Relaxed surfaces of AcTaO4 (Cmc21)

Miller indices refer to the conventional cell with roughly a = 4.0 Å, b = 14.7 Å, c = 5.8 Å. A slab's termination, or an adsorbate's site, needn't be the most stable one. Unless it was free, the lattice is the bulk crystal's, which may come from another functional.

A (010) slab (4 Ac, 16 O and 4 Ta atoms), relaxed in r2SCAN:
24
Lattice="4.0045 0 0 0 5.8075 0 0 0 28.9255" pbc="T T F"
O 0 1.421 8.006
O 0 4.321 8.442
Ac 2.002 0.04 8.817
Ta 0 2.726 9.398
O 2.002 2.572 9.546
O 0 0.756 10.454
O 0 3.584 11.214
O 2.002 5.376 11.924
Ta 0 5.489 12.082
Ac 2.002 2.803 13.146
O 0 1.176 13.249
O 0 4.324 13.686
O 2.002 1.421 15.24
O 2.002 4.08 15.676
Ac 0 5.706 15.78
Ta 2.002 2.586 16.843
O 0 2.473 17.002
O 2.002 0.68 17.711
O 2.002 3.659 18.471
O 0 5.476 19.379
Ta 2.002 5.63 19.527
Ac 0 2.944 20.108
O 2.002 1.417 20.484
O 2.002 4.325 20.92
